Relaxed structures: I4/mmm Pt2Si(112) on P63/mmc Nb2GaC(0001)

3 cells of Pt2Si(112) on 8 of Nb2GaC(0001), with [1-10] along [1-100]; the film is strained by +2.2% and −2.8% in the plane and +0.1% along its normal. The learned potential PET-MAD placed the film on the substrate, for up to three pairs of terminations. DFT then relaxed up to 6 Å on each side of the interface, with the rest of the substrate held and the rest of the film rigid, and the same atoms of each slab alone.

The interface (16 C, 16 Ga, 32 Nb, 36 Pt and 18 Si atoms), relaxed in r2SCAN+rVV10:
118
Lattice="0 5.4146 0 -12.5046 0 0 0 0 38.4" pbc="T T F"
Ga -12.501 1.801 7.328
Ga -9.375 1.801 7.328
Ga -6.249 1.801 7.328
Ga -3.123 1.801 7.328
Ga -10.938 4.508 7.328
Ga -7.812 4.508 7.328
Ga -4.686 4.508 7.328
Ga -1.56 4.508 7.328
Nb -10.944 0.902 9.43
Nb -7.817 0.902 9.43
Nb -4.691 0.902 9.43
Nb -1.565 0.902 9.43
Nb -9.38 3.61 9.43
Nb -6.254 3.61 9.43
Nb -3.128 3.61 9.43
Nb -0.002 3.61 9.43
C -9.382 0 10.654
C -6.256 0 10.654
C -3.129 0 10.654
C -0.003 0 10.654
C -10.945 2.707 10.654
C -7.819 2.707 10.654
C -4.692 2.707 10.654
C -1.566 2.707 10.654
Nb -9.381 1.805 11.879
Nb -6.255 1.805 11.879
Nb -3.129 1.805 11.879
Nb -0.003 1.805 11.879
Nb -10.944 4.512 11.879
Nb -7.818 4.512 11.879
Nb -4.692 4.512 11.879
Nb -1.566 4.512 11.879
Ga -10.941 0.902 14.041
Ga -7.815 0.902 14.041
Ga -4.689 0.902 14.041
Ga -1.563 0.902 14.041
Ga -9.378 3.61 14.041
Ga -6.252 3.61 14.041
Ga -3.126 3.61 14.041
Ga 0 3.61 14.041
Nb -12.486 1.823 16.234
Nb -9.391 1.819 16.24
Nb -6.257 1.804 16.204
Nb -3.129 1.804 16.194
Nb -7.846 4.505 16.206
Nb -4.693 4.508 16.181
Nb -1.532 4.503 16.198
Nb -10.942 4.499 16.253
C -6.235 5.403 17.384
C -3.143 5.399 17.364
C -10.94 2.742 17.52
C -7.83 2.732 17.463
C -4.689 2.678 17.451
C -1.548 2.729 17.451
C -9.382 5.389 17.488
C 0 5.39 17.477
Nb -10.951 0.899 18.647
Nb -7.784 0.895 18.589
Nb -1.601 0.893 18.562
Nb -6.256 3.612 18.6
Nb -3.119 3.614 18.585
Nb -4.673 0.835 18.687
Nb -12.486 3.593 18.802
Nb -9.395 3.594 18.796
Si -8.944 0.98 20.905
Si -0.446 0.977 20.899
Pt -6.704 2.28 20.895
Pt -2.643 2.287 20.883
Pt -6.688 4.999 20.887
Pt -2.642 5.006 20.883
Pt -10.954 2.362 21.019
Pt -10.947 4.978 20.99
Si -4.67 0.925 21.216
Si -6.859 3.648 22.933
Si -2.631 3.651 22.935
Pt -8.892 2.306 22.99
Pt -0.586 2.306 22.989
Pt -8.887 5.012 22.967
Pt -0.581 5.011 22.974
Pt -4.746 2.324 23.082
Si -10.98 3.671 23.063
Pt -4.75 4.967 23.101
Si -8.975 0.943 24.997
Si -0.65 0.943 24.999
Pt -11.07 2.289 25.03
Pt -6.906 2.294 25.008
Pt -2.708 2.296 25.004
Pt -11.071 5.027 25.034
Pt -6.912 5.005 25.009
Pt -2.706 5.005 25.006
Si -4.81 0.945 25.051
Pt -9.065 2.302 27.029
Pt -4.896 2.302 27.029
Pt -0.728 2.302 27.029
Si -11.147 3.652 27.036
Si -6.979 3.652 27.036
Si -2.811 3.652 27.036
Pt -9.066 5 27.03
Pt -4.897 5 27.03
Pt -0.729 5 27.03
Pt -11.257 2.289 29.039
Pt -7.088 2.289 29.039
Pt -2.92 2.289 29.039
Pt -11.257 5.014 29.037
Pt -7.088 5.014 29.037
Pt -2.92 5.014 29.037
Si -9.164 0.947 29.071
Si -4.996 0.947 29.071
Si -0.828 0.947 29.071
Pt -9.228 2.326 30.989
Pt -5.06 2.326 30.989
Pt -0.892 2.326 30.989
Pt -9.227 4.984 30.989
Pt -5.059 4.984 30.989
Pt -0.89 4.984 30.989
Si -11.31 3.656 31.099
Si -7.142 3.656 31.099
Si -2.973 3.656 31.099

The strained slab of I4/mmm Pt2Si(112) alone (36 Pt and 18 Si atoms), relaxed in r2SCAN+rVV10:
54
Lattice="0 5.4146 0 -12.5046 0 0 0 0 24" pbc="T T F"
Si -8.88 0.92 6.941
Si -4.712 0.92 6.941
Si -0.543 0.92 6.941
Pt -10.964 2.239 7.065
Pt -6.795 2.239 7.065
Pt -2.627 2.239 7.065
Pt -10.963 5.015 7.064
Pt -6.795 5.015 7.064
Pt -2.627 5.015 7.064
Pt -8.916 2.285 8.997
Pt -4.748 2.285 8.997
Pt -0.58 2.285 8.997
Si -11.003 3.627 8.986
Si -6.835 3.627 8.986
Si -2.667 3.627 8.986
Pt -8.916 4.969 8.997
Pt -4.748 4.969 8.996
Pt -0.58 4.969 8.997
Si -8.992 0.918 10.985
Si -4.824 0.918 10.985
Si -0.656 0.918 10.985
Pt -11.076 2.266 11
Pt -6.908 2.266 11
Pt -2.74 2.266 11
Pt -11.077 4.987 11.001
Pt -6.909 4.987 11.001
Pt -2.74 4.987 11.001
Pt -9.078 2.277 13.009
Pt -4.91 2.277 13.009
Pt -0.742 2.277 13.009
Si -11.161 3.626 13.016
Si -6.993 3.626 13.016
Si -2.825 3.626 13.016
Pt -9.079 4.974 13.011
Pt -4.911 4.974 13.011
Pt -0.743 4.974 13.011
Pt -11.27 2.264 15.019
Pt -7.102 2.264 15.019
Pt -2.934 2.264 15.019
Pt -11.27 4.988 15.017
Pt -7.102 4.988 15.017
Pt -2.934 4.988 15.017
Si -9.178 0.921 15.052
Si -5.01 0.921 15.052
Si -0.841 0.921 15.052
Pt -9.242 2.3 16.969
Pt -5.074 2.3 16.969
Pt -0.905 2.3 16.969
Pt -9.241 4.959 16.969
Pt -5.072 4.959 16.969
Pt -0.904 4.959 16.969
Si -11.324 3.63 17.08
Si -7.155 3.63 17.08
Si -2.987 3.63 17.08
